Relaxed crystal structures

Y2Mn5Co12 (R3m), relaxed in r2SCAN:
{"group": "R3m", "cell": {"a": 8.588, "c": 12.065}, "sites": [["Y", "3a", 0, 0, 0.342], ["Y", "3a", 0, 0, 0.6477], ["Mn", "3a", 0, 0, 0.0948], ["Mn", "3a", 0, 0, 0.8871], ["Co", "9b", 0.4992, 0.5008, 0.4918], ["Co", "18c", 0.2783, 0.0025, -0.0087], ["Mn", "9b", 0.1698, 0.8302, 0.1764], ["Co", "9b", 0.837, 0.163, 0.8105]]}
